Relaxed structures from a DFT study of Si2H6 adsorbed on hydroxylated α-Al2O3(0001), with 15.3 bridging OH per nm²

They can include metastable forms and reference structures, such as a clean host or a free molecule. Learned potentials proposed many of the starting structures, and made any amorphous part.

A slab (Al49H27O84Si2), relaxed in r2SCAN+rVV10 with the first 35 atoms held:
162
Lattice="12.5758 0 0 -6.2879 10.891 0 0 0 28" pbc="T T F"
Al 0.001 0 5
Al 8.085 1.556 5
Al 3.594 3.112 5
Al -0.897 4.668 5
Al 7.187 6.224 5
Al 2.696 7.78 5
Al -1.796 9.335 5
O 11.002 0.59 5.137
O 1.299 1.069 5.137
O 3.871 1.453 5.137
O 6.511 2.146 5.137
O 9.383 2.625 5.137
O -0.621 3.009 5.137
O 2.019 3.702 5.137
O 4.892 4.181 5.137
O 7.464 4.565 5.137
O -2.472 5.258 5.137
O 0.401 5.737 5.137
O 2.972 6.121 5.137
O 5.612 6.814 5.137
O -4.091 7.293 5.137
O -1.519 7.677 5.137
O 1.121 8.369 5.137
O 3.994 8.848 5.137
O 6.565 9.233 5.137
O -3.37 9.925 5.137
O -0.498 10.404 5.137
O 2.074 10.789 5.137
Al 5.391 1.038 6.002
Al 0.899 2.594 6.002
Al 8.984 4.149 6.002
Al 4.492 5.705 6.002
Al 0.001 7.261 6.002
Al -4.49 8.817 6.002
Al 3.594 10.373 6.002
Al 2.696 0.519 6.279
Al 10.78 2.075 6.28
Al 6.289 3.631 6.28
Al 1.797 5.187 6.28
Al -2.694 6.742 6.28
Al 5.39 8.298 6.28
Al 0.899 9.854 6.28
O 4.275 0.066 7.279
O 6.789 0.559 7.277
O 9.597 0.932 7.278
O -0.216 1.621 7.279
O 2.297 2.115 7.277
O 5.106 2.489 7.278
O 7.869 3.177 7.279
O 10.382 3.671 7.277
O 0.614 4.045 7.278
O 3.377 4.733 7.279
O 5.89 5.226 7.276
O 8.699 5.6 7.278
O -1.114 6.289 7.279
O 1.398 6.784 7.279
O 4.208 7.157 7.278
O 6.971 7.844 7.279
O -3.092 8.338 7.277
O -0.283 8.712 7.278
O 2.478 9.4 7.28
O 4.991 9.894 7.277
O -4.775 10.268 7.277
Al 8.085 1.555 8.149
Al 3.594 3.11 8.149
Al 7.188 6.222 8.149
Al -1.795 9.334 8.148
Al -6.287 10.889 8.149
Al -0.897 4.666 8.15
Al 2.697 7.778 8.15
Al 5.387 1.038 8.61
Al 0.895 2.594 8.61
Al 8.98 4.149 8.611
Al 4.489 5.705 8.61
Al -0.003 7.262 8.611
Al -4.494 8.816 8.61
Al 3.59 10.373 8.61
O 8.359 0.117 9.465
O 11.185 0.478 9.466
O 1.111 0.964 9.464
O 3.868 1.676 9.462
O 6.694 2.034 9.464
O 9.196 2.519 9.464
O -0.623 3.232 9.462
O 2.203 3.589 9.465
O 4.705 4.076 9.464
O 7.462 4.787 9.462
O -2.289 5.145 9.467
O 0.213 5.632 9.464
O 2.968 6.344 9.459
O 5.798 6.701 9.463
O 8.299 7.187 9.464
O -1.522 7.9 9.461
O 1.304 8.259 9.474
O 3.804 8.744 9.466
O 6.563 9.455 9.46
O -3.188 9.813 9.464
O -0.686 10.3 9.462
Al 2.695 0.517 10.385
Al 10.781 2.073 10.385
Al 6.289 3.629 10.385
Al 1.798 5.184 10.383
Al -2.694 6.74 10.386
Al 5.392 8.295 10.382
Al 0.895 9.852 10.389
Al 12.553 0.018 10.72
Al 8.063 1.576 10.718
Al 3.57 3.131 10.72
Al -0.92 4.688 10.721
Al 7.165 6.243 10.719
Al 2.675 7.798 10.722
Al -1.822 9.355 10.715
O 6.934 0.445 11.6
H 4.82 0.601 11.645
O 9.603 1.097 11.565
O -0.423 1.539 11.627
O 2.444 1.998 11.607
H 0.331 2.152 11.649
O 5.111 2.654 11.566
O 7.661 3.096 11.627
O -2.045 3.553 11.608
H 8.414 3.711 11.65
O 0.621 4.211 11.565
O 3.17 4.652 11.626
O 6.039 5.11 11.607
H 3.924 5.266 11.645
O 8.705 5.766 11.567
O -1.321 6.209 11.628
O 1.55 6.665 11.607
O 4.218 7.315 11.556
O 6.763 7.763 11.626
O -2.945 8.222 11.607
H 7.515 8.378 11.65
O -0.283 8.884 11.569
O 2.278 9.318 11.65
O 5.139 9.775 11.602
H 3.028 9.939 11.646
O -4.77 10.432 11.565
O -2.22 10.876 11.625
H -0.569 6.824 11.655
H 7.302 0.176 12.445
H 2.84 1.713 12.434
H -1.65 3.268 12.435
H 6.436 4.827 12.434
H 1.948 6.375 12.431
H -2.545 7.939 12.433
H 5.526 9.485 12.431
H 9.765 1.36 12.47
H 5.275 2.917 12.471
H 0.79 4.466 12.471
H 8.869 6.03 12.471
H 4.4 7.549 12.466
H -0.156 9.187 12.469
H -4.605 10.689 12.471
H 1.025 7.7 14.186
H 0.55 10.064 14.227
H 3.915 10.735 14.155
H 4.41 8.377 14.268
Si 1.331 8.975 14.877
Si 3.617 9.477 14.881
H 0.836 8.88 16.276
H 4.099 9.62 16.28

A slab (Al49H27O84Si2), relaxed in r2SCAN+rVV10 with the first 35 atoms held:
162
Lattice="12.5758 0 0 -6.2879 10.891 0 0 0 28" pbc="T T F"
Al 0.001 0 5
Al 8.085 1.556 5
Al 3.594 3.112 5
Al -0.897 4.668 5
Al 7.187 6.224 5
Al 2.696 7.78 5
Al -1.796 9.335 5
O 11.002 0.59 5.137
O 1.299 1.069 5.137
O 3.871 1.453 5.137
O 6.511 2.146 5.137
O 9.383 2.625 5.137
O -0.621 3.009 5.137
O 2.019 3.702 5.137
O 4.892 4.181 5.137
O 7.464 4.565 5.137
O -2.472 5.258 5.137
O 0.401 5.737 5.137
O 2.972 6.121 5.137
O 5.612 6.814 5.137
O -4.091 7.293 5.137
O -1.519 7.677 5.137
O 1.121 8.369 5.137
O 3.994 8.848 5.137
O 6.565 9.233 5.137
O -3.37 9.925 5.137
O -0.498 10.404 5.137
O 2.074 10.789 5.137
Al 5.391 1.038 6.002
Al 0.899 2.594 6.002
Al 8.984 4.149 6.002
Al 4.492 5.705 6.002
Al 0.001 7.261 6.002
Al -4.49 8.817 6.002
Al 3.594 10.373 6.002
Al 2.696 0.519 6.281
Al 10.78 2.075 6.28
Al 6.289 3.631 6.281
Al 1.797 5.187 6.281
Al -2.694 6.742 6.281
Al 5.39 8.298 6.281
Al 0.899 9.854 6.28
O 4.275 0.065 7.282
O 6.788 0.559 7.278
O 9.598 0.933 7.278
O -0.216 1.621 7.28
O 2.298 2.115 7.278
O 5.106 2.488 7.279
O 7.868 3.177 7.281
O 10.382 3.671 7.278
O 0.615 4.045 7.279
O 3.377 4.733 7.28
O 5.891 5.227 7.278
O 8.699 5.601 7.279
O -1.114 6.289 7.28
O 1.399 6.782 7.278
O 4.208 7.156 7.279
O 6.97 7.845 7.281
O -3.092 8.339 7.28
O -0.283 8.713 7.279
O 2.479 9.4 7.28
O 4.992 9.894 7.278
O -4.774 10.268 7.28
Al 0.002 -0.001 8.149
Al 8.086 1.554 8.151
Al 3.594 3.111 8.151
Al -0.897 4.666 8.151
Al 7.188 6.222 8.151
Al 2.696 7.778 8.151
Al -1.795 9.334 8.152
Al 5.386 1.038 8.612
Al 0.896 2.594 8.611
Al 8.98 4.15 8.611
Al 4.489 5.706 8.612
Al -0.002 7.261 8.611
Al -4.493 8.818 8.613
Al 3.591 10.373 8.611
O 8.36 0.12 9.461
O 11.185 0.478 9.466
O 1.111 0.965 9.464
O 3.868 1.673 9.467
O 6.694 2.034 9.467
O 9.196 2.52 9.466
O -0.623 3.233 9.463
O 2.203 3.59 9.466
O 4.705 4.075 9.465
O 7.462 4.788 9.464
O -2.289 5.145 9.467
O 0.214 5.632 9.466
O 2.971 6.344 9.464
O 5.796 6.701 9.469
O 8.298 7.188 9.466
O -1.521 7.9 9.461
O 1.306 8.257 9.466
O 3.807 8.743 9.466
O 6.563 9.456 9.463
O -3.187 9.815 9.476
O -0.687 10.301 9.469
Al 2.691 0.518 10.392
Al 10.78 2.074 10.387
Al 6.29 3.629 10.386
Al 1.798 5.185 10.387
Al -2.693 6.74 10.384
Al 5.391 8.296 10.388
Al 0.901 9.851 10.385
Al 12.551 0.02 10.718
Al 8.062 1.575 10.722
Al 3.571 3.132 10.721
Al -0.921 4.688 10.722
Al 7.164 6.244 10.723
Al 2.673 7.799 10.722
Al -1.816 9.354 10.724
O 6.938 0.441 11.604
H 4.825 0.606 11.645
O 9.604 1.098 11.566
O -0.423 1.541 11.627
O 2.443 2.001 11.604
H 0.329 2.157 11.646
O 5.112 2.655 11.565
O 7.661 3.096 11.629
O -2.046 3.555 11.61
O 0.621 4.211 11.568
O 3.17 4.652 11.629
O 6.04 5.11 11.61
O 8.706 5.767 11.568
O -1.321 6.209 11.627
O 1.549 6.666 11.61
H -0.567 6.824 11.647
O 4.214 7.322 11.568
O 6.763 7.765 11.63
O -2.94 8.22 11.608
O -0.274 8.874 11.562
O 2.272 9.32 11.627
O 5.14 9.778 11.609
O -4.773 10.44 11.571
H 8.414 3.71 11.651
H 3.923 5.267 11.651
H 7.516 8.381 11.656
H 3.025 9.935 11.651
O -2.213 10.875 11.651
H 7.326 0.15 12.432
H -1.651 3.269 12.437
H 6.434 4.824 12.437
H 1.944 6.382 12.437
H -2.542 7.927 12.431
H 5.538 9.495 12.436
H 9.771 1.353 12.473
H 2.808 1.733 12.45
H 5.278 2.913 12.471
H 0.787 4.471 12.473
H 8.873 6.025 12.473
H 4.382 7.582 12.473
H -0.093 9.115 12.471
H -4.643 10.74 12.472
H 5.671 1.492 14.149
H -3.356 9.225 14.146
H 2.334 0.668 14.243
H 0 10.056 14.289
Si 5.431 0.227 14.883
Si -3.114 10.498 14.864
H 5.885 0.412 16.287
H -3.596 10.343 16.262

A slab (Al49H27O84Si2), relaxed in r2SCAN+rVV10 with the first 35 atoms held:
162
Lattice="12.5758 0 0 -6.2879 10.891 0 0 0 28" pbc="T T F"
Al 0.001 0 5
Al 8.085 1.556 5
Al 3.594 3.112 5
Al -0.897 4.668 5
Al 7.187 6.224 5
Al 2.696 7.78 5
Al -1.796 9.335 5
O 11.002 0.59 5.137
O 1.299 1.069 5.137
O 3.871 1.453 5.137
O 6.511 2.146 5.137
O 9.383 2.625 5.137
O -0.621 3.009 5.137
O 2.019 3.702 5.137
O 4.892 4.181 5.137
O 7.464 4.565 5.137
O -2.472 5.258 5.137
O 0.401 5.737 5.137
O 2.972 6.121 5.137
O 5.612 6.814 5.137
O -4.091 7.293 5.137
O -1.519 7.677 5.137
O 1.121 8.369 5.137
O 3.994 8.848 5.137
O 6.565 9.233 5.137
O -3.37 9.925 5.137
O -0.498 10.404 5.137
O 2.074 10.789 5.137
Al 5.391 1.038 6.002
Al 0.899 2.594 6.002
Al 8.984 4.149 6.002
Al 4.492 5.705 6.002
Al 0.001 7.261 6.002
Al -4.49 8.817 6.002
Al 3.594 10.373 6.002
Al 2.696 0.519 6.28
Al 10.78 2.075 6.281
Al 6.289 3.631 6.281
Al 1.797 5.187 6.281
Al -2.694 6.742 6.281
Al 5.39 8.298 6.281
Al 0.899 9.854 6.281
O 4.275 0.066 7.28
O 6.789 0.559 7.278
O 9.597 0.932 7.279
O -0.216 1.621 7.28
O 2.297 2.115 7.278
O 5.106 2.489 7.278
O 7.868 3.177 7.28
O 10.382 3.671 7.278
O 0.615 4.045 7.279
O 3.377 4.733 7.28
O 5.891 5.227 7.278
O 8.7 5.601 7.279
O -1.115 6.289 7.28
O 1.399 6.783 7.279
O 4.208 7.157 7.279
O 6.971 7.845 7.28
O -3.092 8.338 7.278
O -0.283 8.712 7.28
O 2.478 9.4 7.281
O 4.991 9.894 7.279
O -4.775 10.268 7.279
Al 8.085 1.555 8.15
Al 3.594 3.11 8.15
Al -0.897 4.667 8.151
Al 7.188 6.222 8.151
Al 2.696 7.778 8.151
Al -1.795 9.334 8.15
Al -6.287 10.889 8.15
Al 5.387 1.038 8.611
Al 0.895 2.594 8.611
Al 8.98 4.15 8.611
Al 4.49 5.706 8.611
Al -0.002 7.263 8.613
Al -4.494 8.817 8.611
Al 3.59 10.374 8.612
O 8.359 0.117 9.467
O 11.186 0.477 9.467
O 1.112 0.964 9.466
O 3.868 1.677 9.463
O 6.694 2.035 9.464
O 9.196 2.519 9.465
O -0.623 3.232 9.463
O 2.203 3.589 9.466
O 4.705 4.076 9.466
O 7.462 4.788 9.463
O -2.289 5.145 9.468
O 0.213 5.632 9.465
O 2.97 6.344 9.461
O 5.797 6.701 9.466
O 8.299 7.188 9.466
O -1.521 7.9 9.464
O 1.305 8.259 9.474
O 3.805 8.745 9.47
O 6.564 9.455 9.462
O -3.188 9.813 9.467
O -0.686 10.299 9.464
Al 2.696 0.518 10.387
Al 10.78 2.073 10.386
Al 6.289 3.629 10.386
Al 1.797 5.184 10.383
Al -2.693 6.741 10.387
Al 5.393 8.296 10.385
Al 0.896 9.854 10.391
Al 12.554 0.02 10.722
Al 8.062 1.576 10.72
Al 3.57 3.132 10.722
Al -0.921 4.687 10.723
Al 7.165 6.243 10.722
Al 2.674 7.797 10.723
Al -1.821 9.355 10.721
O 6.929 0.446 11.596
H 4.821 0.601 11.644
O 9.603 1.098 11.564
O -0.424 1.54 11.629
O 2.446 1.999 11.609
O 5.111 2.656 11.568
O 7.661 3.096 11.628
O -2.046 3.554 11.609
O 0.621 4.21 11.566
O 3.169 4.654 11.627
O 6.04 5.111 11.61
H 3.922 5.268 11.648
O 8.706 5.766 11.568
O -1.321 6.208 11.629
O 1.548 6.664 11.604
O 4.217 7.319 11.562
O 6.764 7.764 11.628
O -2.942 8.222 11.611
O -0.279 8.882 11.569
O 5.142 9.776 11.606
H 3.031 9.933 11.648
O -4.769 10.434 11.567
O -2.22 10.877 11.627
H 0.328 2.155 11.651
H 8.414 3.71 11.651
H -0.566 6.821 11.653
H 7.517 8.379 11.65
O 2.277 9.317 11.652
H 2.841 1.715 12.436
H -1.654 3.267 12.437
H 6.436 4.825 12.436
H 1.946 6.369 12.427
H -2.544 7.937 12.437
H 5.535 9.488 12.433
H 7.288 0.196 12.451
H 9.767 1.351 12.471
H 5.278 2.917 12.473
H 0.791 4.466 12.472
H 8.874 6.024 12.474
H 4.392 7.551 12.473
H -0.125 9.146 12.476
H -4.602 10.692 12.473
H 4.015 10.417 14.084
H 2.855 7.177 14.221
H 0.594 8.024 14.172
H 8.054 0.372 14.274
Si 1.904 8.125 14.86
Si 2.75 10.308 14.852
H 3.009 10.75 16.247
H 1.714 7.674 16.264
